Relaxed point defects in CdS (P63mc)

Each is one defect in a periodic cell, named by the atoms that it adds and removes. Nearby atoms may have rearranged, and its site needn't be the most stable one. Unless it was free, the lattice is the bulk crystal's, which may come from another functional.

One S vacancy (Cd24S23, charge +2), relaxed in r2SCAN+rVV10:
47
Lattice="8.2888 0 -6.7352 -4.1444 7.1783 -6.7352 4.1444 7.1783 6.7352" pbc="T T T"
Cd 4.162 4.76 -10.041
Cd 1.587 8.098 -9.926
S 4.123 4.788 -7.536
S 2.052 8.353 -7.53
S 6.219 8.371 -7.539
Cd 4.131 9.566 -6.803
Cd 2.053 5.947 -6.684
Cd 6.174 5.966 -6.722
Cd 8.298 9.571 -6.684
Cd 6.23 13.13 -6.721
S 4.148 9.582 -4.281
S 4.144 2.453 -4.248
S -2.102 5.957 -4.242
S 2.077 6.015 -4.166
S 6.166 6.004 -4.202
S 0.047 9.632 -4.201
S 8.269 9.566 -4.166
S 6.249 13.113 -4.202
Cd 0.01 4.811 -3.411
Cd 2.133 8.412 -3.364
Cd 6.166 8.417 -3.362
Cd 4.155 11.91 -3.363
Cd 4.122 4.808 -3.31
Cd 0.044 11.998 -3.301
Cd 8.299 5.356 -3.195
Cd -1.572 8.107 -3.193
S 10.299 8.327 -0.852
S 2.121 1.17 -0.846
S -0.02 4.836 -0.839
S 4.148 4.786 -0.806
S 8.27 4.793 -0.804
S 2.056 8.395 -0.834
S 6.18 8.359 -0.833
S -0.01 11.945 -0.798
S 4.155 11.944 -0.833
Cd -0.014 2.38 -0.677
Cd 2.084 6.003 -0.056
Cd 8.242 9.567 -0.055
Cd 4.139 2.423 0.015
Cd 6.189 5.995 0.045
Cd 4.128 9.563 0.024
Cd 2.078 13.122 -0.049
S 2.135 5.965 2.487
S 6.252 5.978 2.563
S 4.148 9.576 2.583
Cd 2.055 8.366 3.311
Cd 6.243 8.371 3.316

One S vacancy (Cd24S23, charge -2), relaxed in r2SCAN+rVV10:
47
Lattice="8.2888 0 -6.7352 -4.1444 7.1783 -6.7352 4.1444 7.1783 6.7352" pbc="T T T"
Cd 5.802 8.475 -10.623
S 6.161 8.381 -7.869
S 4.138 4.771 -7.614
S 2.146 8.368 -7.602
Cd 6.242 6.024 -6.857
Cd 8.186 9.522 -6.825
Cd 0.065 9.552 -6.776
Cd 4.212 2.382 -6.739
Cd -2.018 5.951 -6.715
Cd 2.085 5.995 -6.732
Cd 4.204 9.574 -6.723
Cd 8.474 2.098 -6.127
S 6.162 6.113 -4.3
S 4.201 2.417 -4.212
S -1.984 5.904 -4.166
S 1.989 5.982 -4.169
S -0.078 9.56 -4.216
S 8.296 9.592 -4.248
S 4.116 9.679 -4.167
S 6.29 13.507 -4.096
Cd 6.702 1.889 -3.422
Cd 4.144 4.837 -3.438
Cd 2.019 8.412 -3.376
Cd 6.199 8.445 -3.373
Cd 8.254 12.034 -3.447
Cd 4.253 12.133 -3.42
Cd 7.917 4.371 -3.344
Cd 10.322 8.275 -3.332
Cd 0.005 4.642 -3.207
S 2.159 1.142 -0.905
S 4.113 4.805 -0.857
S 4.182 11.916 -0.862
S 8.359 4.832 -0.757
S 2.036 8.307 -0.811
S 6.248 8.358 -0.825
S 10.506 8.453 -0.784
S -0.004 11.972 -0.801
S -0.022 4.539 -0.658
Cd 6.224 5.935 0.001
Cd 4.134 9.525 -0.007
Cd 1.99 5.895 0.091
Cd 10.386 6.072 0.104
S 6.165 5.94 2.546
S 4.134 9.465 2.532
S 1.836 5.841 2.64
Cd 6.295 8.36 3.317
Cd 4.031 4.78 3.37

One S vacancy (Cd24S23, charge -1, atomic moments summing to 0.5 μB), relaxed in r2SCAN+rVV10:
47
Lattice="8.2888 0 -6.7352 -4.1444 7.1783 -6.7352 4.1444 7.1783 6.7352" pbc="T T T"
Cd 5.818 8.51 -10.463
S 6.154 8.387 -7.807
S 2.145 8.399 -7.692
S 4.129 4.765 -7.601
Cd 2.081 6.025 -6.773
Cd 6.223 6.011 -6.84
Cd 8.205 9.533 -6.804
Cd 0.065 9.56 -6.798
Cd 4.184 2.384 -6.694
Cd -2.047 5.961 -6.706
Cd 4.174 9.56 -6.688
Cd 8.382 2.226 -6.156
S 6.203 6.025 -4.276
S 4.267 2.389 -4.155
S -2.035 5.971 -4.155
S 2.002 5.989 -4.205
S -0.113 9.562 -4.236
S 4.114 9.64 -4.153
S 8.295 9.56 -4.234
S 6.28 13.421 -4.157
Cd 6.745 1.678 -3.535
Cd 8.071 4.402 -3.433
Cd 4.13 4.825 -3.427
Cd 1.99 8.402 -3.374
Cd 6.207 8.388 -3.366
Cd 8.254 11.99 -3.431
Cd 4.232 12.095 -3.398
Cd 2.15 1.213 -3.338
Cd 10.349 8.304 -3.315
Cd -0.009 4.698 -3.248
S 4.119 4.808 -0.857
S 2.076 1.196 -0.795
S 8.315 4.775 -0.848
S 2.041 8.329 -0.818
S 6.242 8.366 -0.818
S 10.473 8.437 -0.754
S 4.162 11.945 -0.846
S -0.004 11.964 -0.821
S -0.017 4.583 -0.679
Cd 6.229 5.947 -0.008
Cd 10.352 6.017 0.032
Cd 4.136 9.542 -0.001
Cd 2.013 5.926 0.067
S 6.198 5.984 2.545
S 4.155 9.5 2.548
S 1.902 5.864 2.619
Cd 4.092 4.783 3.354

One Cd vacancy (Cd23S24, charge -2), relaxed in r2SCAN+rVV10:
47
Lattice="8.2888 0 -6.7352 -4.1444 7.1783 -6.7352 4.1444 7.1783 6.7352" pbc="T T T"
Cd 4.17 4.813 -10.109
Cd 6.127 8.423 -10.137
S 4.142 4.776 -7.56
S 6.211 8.347 -7.561
S 2.043 8.378 -7.569
Cd 6.317 5.904 -6.78
Cd -2.09 6.102 -6.77
Cd 4.134 9.564 -6.758
Cd 2.063 5.973 -6.749
S 8.3 2.399 -4.365
S 4.135 2.373 -4.204
S -2.035 5.989 -4.205
S 2.07 5.968 -4.2
S 6.237 5.984 -4.203
S -0.001 9.569 -4.204
S 4.152 9.578 -4.198
S 8.321 9.579 -4.2
S 6.223 13.176 -4.202
Cd 6.313 1.267 -3.413
Cd 8.312 4.684 -3.406
Cd 4.164 4.768 -3.377
Cd 2.066 8.369 -3.376
Cd 6.246 8.374 -3.378
Cd 4.15 11.99 -3.376
Cd 2.07 1.219 -3.233
Cd -0.002 4.775 -3.237
Cd 10.39 8.379 -3.236
S 1.888 1.288 -0.759
S -0.003 4.583 -0.763
S 4.132 4.776 -0.826
S 8.297 4.792 -0.828
S 2.073 8.349 -0.832
S 6.215 8.386 -0.834
S 10.513 8.467 -0.76
S -0.008 11.965 -0.827
S 4.114 11.962 -0.833
Cd 4.02 2.326 -0.046
Cd 1.962 5.905 -0.038
Cd 6.206 5.978 -0.013
Cd 10.36 6.102 -0.044
Cd 8.386 9.507 -0.035
Cd -0.004 9.566 -0.013
Cd 4.135 9.567 0.022
S 2.065 6.014 2.528
S 6.211 6.009 2.536
S 4.152 9.578 2.533
Cd 4.126 4.793 3.357

One Cd vacancy (Cd23S24, charge -1, atomic moments summing to 0.7 μB), relaxed in r2SCAN+rVV10:
47
Lattice="8.2888 0 -6.7352 -4.1444 7.1783 -6.7352 4.1444 7.1783 6.7352" pbc="T T T"
Cd 4.169 4.811 -10.111
Cd 6.133 8.418 -10.141
S 4.141 4.788 -7.561
S 2.041 8.388 -7.568
S 6.209 8.353 -7.569
Cd 6.304 5.919 -6.774
Cd -2.081 6.091 -6.765
Cd 4.218 2.368 -6.745
Cd 2.059 5.979 -6.745
Cd 4.139 9.573 -6.749
S 8.294 2.398 -4.373
S 4.135 2.373 -4.189
S -2.036 5.988 -4.202
S 2.063 5.965 -4.196
S 6.234 5.984 -4.205
S -0.003 9.567 -4.202
S 4.15 9.578 -4.198
S 8.32 9.576 -4.196
S 6.224 13.18 -4.197
Cd 6.303 1.26 -3.402
Cd 8.301 4.69 -3.406
Cd 4.162 4.778 -3.38
Cd 2.067 8.367 -3.377
Cd 6.241 8.375 -3.38
Cd 4.145 11.989 -3.375
Cd -0.003 4.769 -3.254
Cd 10.401 8.389 -3.28
Cd 2.064 1.21 -3.242
S 1.892 1.285 -0.759
S -0.008 4.596 -0.765
S 4.128 4.775 -0.831
S 8.302 4.806 -0.833
S 2.074 8.335 -0.834
S 6.235 8.381 -0.835
S 10.474 8.445 -0.782
S 0.007 11.958 -0.829
S 4.118 11.962 -0.834
Cd 4.03 2.34 -0.03
Cd 1.979 5.906 -0.016
Cd 6.202 5.974 -0.01
Cd 10.385 6.061 -0.024
Cd 0.001 9.561 -0.01
Cd 4.139 9.562 0.002
S 2.063 6.006 2.541
S 6.211 6.008 2.533
S 4.161 9.577 2.519
Cd 4.135 4.789 3.357

One interstitial S atom (Cd24S25, charge -2), loosely relaxed in r2SCAN+rVV10:
49
Lattice="8.2888 0 -6.7352 -4.1444 7.1783 -6.7352 4.1444 7.1783 6.7352" pbc="T T T"
S 4.134 7.165 -11.925
Cd 4.137 5.011 -10.235
Cd 2.272 8.28 -10.234
Cd 6.049 8.26 -10.225
S 4.126 4.834 -7.627
S 6.179 8.327 -7.616
S 2.128 8.362 -7.628
Cd 4.116 2.456 -6.786
Cd 6.256 5.933 -6.798
Cd 2.01 5.96 -6.814
Cd 8.241 9.516 -6.783
Cd 0.071 9.552 -6.787
Cd 4.159 9.622 -6.798
Cd 8.31 2.245 -6.493
Cd -2.207 6.027 -6.484
Cd 6.31 13.237 -6.47
S 4.272 2.363 -4.244
S 2.223 5.903 -4.246
S 6.251 6.136 -4.232
S -0.08 9.494 -4.246
S 4.016 9.502 -4.233
S 8.273 9.701 -4.241
S 8.324 2.848 -3.914
S -1.668 5.757 -3.906
S 5.802 12.944 -3.887
Cd 2.243 1.115 -3.37
Cd 4.312 4.752 -3.403
Cd 1.97 8.269 -3.405
Cd 6.192 8.526 -3.403
Cd -0.152 11.869 -3.364
Cd 0.35 4.586 -3.176
Cd 8.345 5.18 -3.179
Cd 3.776 11.782 -3.167
S 2.166 1.209 -0.881
S 4.197 4.792 -0.857
S 2.048 8.315 -0.856
S 6.174 8.412 -0.852
S 10.291 8.438 -0.878
S -0.04 11.872 -0.879
S 0.074 4.65 -0.664
S 8.358 4.91 -0.667
S 3.984 11.952 -0.655
Cd 2.108 5.938 0.032
Cd 6.228 6.028 0.032
Cd 4.085 9.544 0.039
S 6.045 5.932 2.542
S 2.127 6.176 2.537
S 4.288 9.468 2.548
Cd 2.079 8.572 3.375

One interstitial S atom (Cd24S25, charge -1, atomic moments summing to 0.7 μB), loosely relaxed in r2SCAN+rVV10:
49
Lattice="8.2888 0 -6.7352 -4.1444 7.1783 -6.7352 4.1444 7.1783 6.7352" pbc="T T T"
S 4.321 7.214 -11.873
Cd 4.11 4.913 -10.154
Cd 2.21 8.31 -10.158
Cd 6.092 8.344 -10.178
S 4.122 4.812 -7.586
S 6.186 8.348 -7.61
S 2.126 8.364 -7.586
Cd 4.145 2.427 -6.767
Cd 2.028 5.971 -6.765
Cd 6.231 5.958 -6.78
Cd 0.068 9.572 -6.773
Cd 4.163 9.624 -6.77
Cd 8.253 9.515 -6.747
Cd 8.359 2.304 -6.57
Cd -2.131 6.017 -6.612
Cd 6.355 13.226 -6.499
S 4.252 2.382 -4.232
S 2.139 5.922 -4.212
S 6.18 6.14 -4.231
S -0.07 9.519 -4.233
S 4.032 9.519 -4.217
S 8.283 9.646 -4.206
S 8.238 2.804 -3.987
S -1.789 5.763 -3.983
S 5.891 12.999 -3.954
Cd 4.239 4.766 -3.387
Cd 1.98 8.301 -3.378
Cd 6.182 8.513 -3.366
Cd -0.128 11.899 -3.35
Cd 10.361 8.467 -3.339
Cd 0.264 4.556 -3.241
Cd 8.243 5.146 -3.2
Cd 3.848 11.827 -3.224
S 2.179 1.223 -0.913
S 4.191 4.8 -0.846
S 2.044 8.32 -0.839
S 6.201 8.399 -0.83
S 10.355 8.408 -0.824
S -0.01 11.883 -0.849
S 0.036 4.699 -0.733
S 8.377 4.892 -0.696
S 4.051 11.939 -0.707
Cd 2.097 5.936 0.021
Cd 6.246 6.004 0.024
Cd 4.098 9.532 0.016
S 6.069 5.937 2.54
S 2.07 6.088 2.542
S 4.236 9.439 2.533
Cd 6.365 8.311 3.329

One interstitial Cd atom (Cd25S24, charge +2), loosely relaxed in r2SCAN+rVV10:
49
Lattice="8.2888 0 -6.7352 -4.1444 7.1783 -6.7352 4.1444 7.1783 6.7352" pbc="T T T"
Cd 4.183 7.209 -12.352
S 4.212 4.733 -7.525
S 2.01 8.358 -7.528
S 6.233 8.441 -7.542
Cd 4.173 2.343 -6.672
Cd 2.182 5.984 -6.716
Cd 6.182 6.066 -6.708
Cd 4.105 9.499 -6.721
Cd -0.053 9.564 -6.68
S 8.306 2.334 -4.274
S -2.113 6.045 -4.282
S 6.349 13.223 -4.275
S 6.212 5.976 -4.197
S 2.113 6.052 -4.203
S 8.335 9.531 -4.17
S 0.072 9.626 -4.16
S 4.226 9.574 -4.21
S 4.11 2.423 -4.148
Cd 4.195 11.953 -3.454
Cd 0.07 4.839 -3.449
Cd 8.297 4.823 -3.438
Cd 2.054 1.227 -3.313
Cd 6.142 1.269 -3.281
Cd 4.143 4.819 -3.329
Cd 2.148 8.427 -3.338
Cd 6.261 8.355 -3.333
Cd -1.949 8.452 -3.297
Cd 8.341 11.858 -3.279
Cd 0.065 12.006 -3.329
S 8.115 4.673 -0.916
S 0.003 5.034 -0.924
S 4.37 11.864 -0.927
S 4.094 4.758 -0.803
S 6.275 8.334 -0.807
S 2.097 8.447 -0.812
S 0.02 12.051 -0.754
S 1.974 1.15 -0.733
S 10.447 8.328 -0.741
Cd -0.019 2.73 -0.16
Cd 10.122 5.82 -0.153
Cd 2.355 12.991 -0.171
Cd 6.137 5.965 0.036
Cd 2.122 6.075 0.034
Cd 4.213 9.506 0.037
Cd 0.026 9.607 0.038
S 2.114 5.975 2.573
S 6.279 6.025 2.575
S 4.141 9.61 2.576
Cd 2.112 8.359 3.418

S in place of one Cd atom (Cd23S25, charge +2), loosely relaxed in r2SCAN+rVV10:
48
Lattice="8.2888 0 -6.7352 -4.1444 7.1783 -6.7352 4.1444 7.1783 6.7352" pbc="T T T"
Cd 4.15 4.805 -10.097
Cd 2.107 8.39 -10.029
Cd 6.218 8.391 -10.006
S 4.146 4.781 -7.564
S 6.23 8.294 -7.486
S 1.994 8.368 -7.504
Cd 4.157 2.437 -6.693
Cd 6.209 5.904 -6.676
Cd 2.067 5.962 -6.71
Cd 4.136 9.546 -6.733
Cd 8.277 9.551 -6.712
Cd 6.262 13.144 -6.667
S 4.174 2.376 -4.169
S -2.063 6.021 -4.166
S 2.1 5.985 -4.18
S 6.261 5.965 -4.173
S -0.015 9.557 -4.153
S 4.154 9.582 -4.187
S 8.296 9.597 -4.176
S 6.235 13.204 -4.171
S 8.314 2.389 -4.035
Cd 0.022 4.779 -3.517
Cd 4.175 4.788 -3.396
Cd 2.092 8.382 -3.377
Cd 6.225 8.371 -3.393
Cd 4.163 11.98 -3.404
Cd 8.292 4.765 -3.277
S 1.652 1.409 -0.852
S -0.002 4.519 -0.907
S 4.14 4.798 -0.854
S 10.613 8.508 -0.91
S 4.112 12.019 -0.855
S 8.323 4.819 -0.75
S 2.024 8.304 -0.835
S 6.291 8.377 -0.841
S -0.026 11.95 -0.847
Cd 4.138 9.558 -0.171
S -0.02 2.367 -0.143
Cd 2.088 5.935 0.033
Cd 6.216 5.993 0.019
Cd 4.207 2.509 0.107
Cd 2.017 13.003 0.087
S 4.126 9.598 2.386
S 2.047 5.96 2.549
S 6.205 5.99 2.566
Cd 6.174 8.412 3.143
Cd 2.095 8.378 3.182
Cd 4.136 4.786 3.349

Cd in place of one S atom (Cd25S23, charge +4), relaxed in r2SCAN+rVV10:
48
Lattice="8.2888 0 -6.7352 -4.1444 7.1783 -6.7352 4.1444 7.1783 6.7352" pbc="T T T"
Cd 1.493 8.016 -10.089
Cd 4.135 9.565 -8.911
S 2.205 8.431 -7.65
S 6.081 8.447 -7.657
S 4.122 4.78 -7.583
Cd 6.178 5.939 -6.821
Cd 2.108 5.956 -6.715
Cd 8.256 9.61 -6.716
Cd 4.151 9.542 -6.102
S 6.127 6.07 -4.291
S 0.132 9.64 -4.294
S 6.22 13.043 -4.294
S 4.136 2.503 -4.24
S -2.137 5.933 -4.238
S 2.074 6.058 -4.219
S 8.239 9.545 -4.217
S 4.152 9.585 -3.748
Cd 0.024 4.816 -3.473
Cd -1.457 8.076 -3.362
Cd 4.109 4.866 -3.345
Cd 8.275 5.485 -3.337
Cd 8.274 11.898 -3.34
Cd 0.096 11.988 -3.331
Cd 2.034 8.338 -3.206
Cd 6.288 8.369 -3.203
Cd 4.141 12.044 -3.216
S 2.139 1.163 -0.897
S 8.264 4.623 -0.913
S -0.017 4.844 -0.896
S 4.143 4.791 -0.854
S 10.281 8.317 -0.911
Cd -0.016 2.372 -0.785
S -0.001 11.945 -0.843
S 6.22 8.322 -0.717
S 2.005 8.371 -0.72
S 4.166 11.991 -0.727
Cd 4.135 2.432 -0.087
Cd 10.389 5.957 -0.089
Cd 6.17 5.937 0.022
Cd 2.072 5.955 -0.038
Cd 4.125 9.559 0.006
Cd 8.281 9.578 -0.038
Cd 2.051 13.151 -0.039
S 2.177 5.951 2.496
S 6.285 5.972 2.519
S 4.148 9.585 2.566
Cd 2.056 8.383 3.246
Cd 6.232 8.372 3.26

Cd in place of one S atom (Cd25S23, charge -2), loosely relaxed in r2SCAN+rVV10:
48
Lattice="8.2888 0 -6.7352 -4.1444 7.1783 -6.7352 4.1444 7.1783 6.7352" pbc="T T T"
Cd 5.606 8.043 -9.842
Cd 2.731 8.35 -9.72
S 4.163 4.777 -7.576
S 6.202 8.37 -7.369
S 1.992 8.439 -7.274
Cd 4.282 2.384 -6.716
Cd 2.11 5.986 -6.716
Cd 6.242 5.929 -6.636
Cd 4.134 9.618 -6.593
Cd -0.193 9.54 -6.544
Cd 8.43 2.711 -4.648
S -2.07 5.874 -4.343
S 4.587 2.288 -4.198
S 2.206 5.974 -4.185
S 8.285 9.554 -4.187
S 6.107 6.124 -4.121
S 4.004 9.624 -4.054
S 6.211 13.218 -4.089
S -0.381 9.401 -4.027
Cd 0.06 4.788 -3.652
Cd 1.865 8.382 -3.385
Cd 8.291 11.946 -3.401
Cd 4.117 12.044 -3.355
Cd 4.213 4.631 -3.339
Cd 6.145 8.49 -3.314
Cd 8.094 4.828 -3.143
S 2.248 1.11 -1.175
S -0.073 4.963 -1.141
S 10.401 8.368 -0.998
S -0.057 11.964 -0.852
S 4.077 4.726 -0.789
S 2.07 8.364 -0.827
S 6.284 8.377 -0.766
S 4.162 11.979 -0.803
S 8.318 4.872 -0.606
Cd 0.186 2.451 -0.475
Cd 4.157 9.566 -0.052
Cd 2.021 13.207 -0.123
Cd 1.961 5.926 -0.019
Cd 6.135 5.952 0.027
Cd 0.017 9.587 0.009
Cd 10.415 6.103 0.114
S 1.96 5.976 2.512
S 4.308 9.501 2.483
S 6.096 5.887 2.555
Cd 6.532 8.345 3.056
Cd 2.145 8.363 3.223
Cd 3.973 4.682 3.334

Cd in place of one S atom (Cd25S23, charge +1, atomic moments summing to 0.4 μB), relaxed in r2SCAN+rVV10:
48
Lattice="8.2888 0 -6.7352 -4.1444 7.1783 -6.7352 4.1444 7.1783 6.7352" pbc="T T T"
Cd 4.163 4.775 -10.07
Cd 1.74 8.222 -9.944
S 4.133 4.791 -7.553
S 6.218 8.375 -7.632
S 2.097 8.366 -7.508
Cd 4.183 9.604 -6.771
Cd 2.064 5.952 -6.689
Cd 6.187 5.997 -6.74
Cd 0.029 9.605 -6.7
Cd 8.274 9.561 -6.727
Cd 6.234 13.155 -6.723
Cd 8.301 2.396 -4.233
S 4.141 2.456 -4.232
S -2.015 5.826 -4.22
S 2.073 6.002 -4.167
S 6.131 6.119 -4.225
S 0.034 9.603 -4.182
S 4.124 9.613 -4.245
S 8.275 9.58 -4.197
S 6.247 13.162 -4.19
Cd -1.855 8.164 -3.402
Cd 10.328 8.359 -3.405
Cd 4.155 11.957 -3.361
Cd 0.072 4.728 -3.343
Cd 4.16 4.837 -3.343
Cd 8.168 4.999 -3.301
Cd 2.11 8.396 -3.35
Cd 6.175 8.474 -3.345
S 2.185 1.139 -0.868
S -0.004 4.779 -0.783
S 4.138 4.787 -0.822
S 8.286 4.831 -0.789
S 2.06 8.375 -0.818
S 6.192 8.368 -0.817
S 10.326 8.36 -0.84
S 4.164 11.943 -0.832
S -0.007 11.956 -0.809
Cd 0.054 2.317 -0.449
Cd 2.084 5.991 0.015
Cd 6.193 5.985 0.029
Cd 4.127 9.562 0.025
Cd 8.253 9.576 -0.038
Cd 2.083 13.107 -0.01
S 2.054 5.96 2.549
S 6.226 5.963 2.553
S 4.158 9.522 2.573
Cd 6.253 8.35 3.316
Cd 4.14 4.814 3.404

Cd in place of one S atom (Cd25S23, charge +3, atomic moments summing to 0.5 μB), relaxed in r2SCAN+rVV10:
48
Lattice="8.2888 0 -6.7352 -4.1444 7.1783 -6.7352 4.1444 7.1783 6.7352" pbc="T T T"
Cd 1.686 8.136 -10.112
Cd 4.141 9.571 -9.181
S 4.121 4.787 -7.571
S 2.193 8.428 -7.604
S 6.089 8.442 -7.608
Cd 6.174 5.972 -6.801
Cd 2.097 5.984 -6.713
Cd 8.244 9.588 -6.713
Cd 4.139 9.554 -6.247
S 6.155 6.047 -4.266
S 0.089 9.625 -4.267
S 6.227 13.081 -4.267
S 4.138 2.48 -4.232
S -2.115 5.941 -4.228
S 2.08 6.04 -4.202
S 8.249 9.559 -4.203
S 4.148 9.588 -3.858
Cd 0.025 4.815 -3.44
Cd 8.28 5.266 -3.36
Cd -1.644 8.169 -3.371
Cd 4.126 4.848 -3.344
Cd 8.281 11.922 -3.338
Cd 0.072 11.981 -3.332
Cd 2.038 8.352 -3.238
Cd 6.269 8.37 -3.236
Cd 4.15 12.034 -3.241
S 2.136 1.168 -0.868
S 8.268 4.637 -0.867
S -0.02 4.838 -0.864
S 10.29 8.318 -0.879
S 4.149 4.787 -0.843
S -0.006 11.943 -0.832
Cd -0.014 2.372 -0.689
S 6.211 8.33 -0.737
S 2.015 8.377 -0.738
S 4.167 11.982 -0.741
Cd 4.164 2.419 -0.066
Cd 10.365 5.939 -0.066
Cd 6.196 5.939 0.021
Cd 2.081 5.964 -0.035
Cd 4.125 9.56 0.019
Cd 8.272 9.581 -0.033
Cd 2.053 13.141 -0.031
S 2.156 5.958 2.502
S 6.267 5.968 2.531
S 4.149 9.575 2.583
Cd 2.045 8.374 3.279
Cd 6.243 8.363 3.291

Cd in place of one S atom (Cd25S23, charge -1, atomic moments summing to 0.5 μB), relaxed in r2SCAN+rVV10:
48
Lattice="8.2888 0 -6.7352 -4.1444 7.1783 -6.7352 4.1444 7.1783 6.7352" pbc="T T T"
Cd 5.58 8.077 -9.865
Cd 2.682 8.087 -9.79
S 4.166 4.751 -7.563
S 1.986 8.401 -7.355
S 6.193 8.381 -7.404
Cd 4.236 2.372 -6.658
Cd 2.117 5.968 -6.7
Cd 4.109 9.602 -6.656
Cd 6.247 13.198 -6.69
Cd 6.217 5.957 -6.649
Cd -0.144 9.54 -6.56
Cd 8.228 2.767 -4.549
S -2.077 5.885 -4.301
S 2.238 5.966 -4.176
S 8.284 9.5 -4.192
S 6.202 13.041 -4.165
S 4.58 2.24 -4.148
S 6.115 6.12 -4.129
S 3.985 9.601 -4.117
S -0.386 9.401 -4.047
Cd 0.078 4.837 -3.605
Cd 2.357 1.181 -3.534
Cd 1.858 8.373 -3.4
Cd -0.075 11.837 -3.409
Cd 8.319 11.877 -3.384
Cd 4.24 4.607 -3.323
Cd 8.285 5.108 -3.28
Cd 6.11 8.495 -3.314
Cd 4.088 11.985 -3.327
S -0.048 4.991 -1.088
S 2.121 1.176 -1.021
S 10.357 8.344 -0.95
S 2.078 8.401 -0.85
S -0.029 11.949 -0.865
S 4.113 4.724 -0.783
S 6.261 8.391 -0.772
S 4.153 11.991 -0.789
S 8.296 4.837 -0.748
Cd 0.041 2.521 -0.447
Cd 2.026 5.977 -0.061
Cd 2.022 13.198 -0.086
Cd 6.173 5.968 0.012
Cd 0.01 9.577 0.007
Cd 4.153 9.578 -0.017
S 6.145 5.929 2.545
S 2.142 6.066 2.468
S 4.327 9.555 2.518
Cd 2.178 8.436 3.269
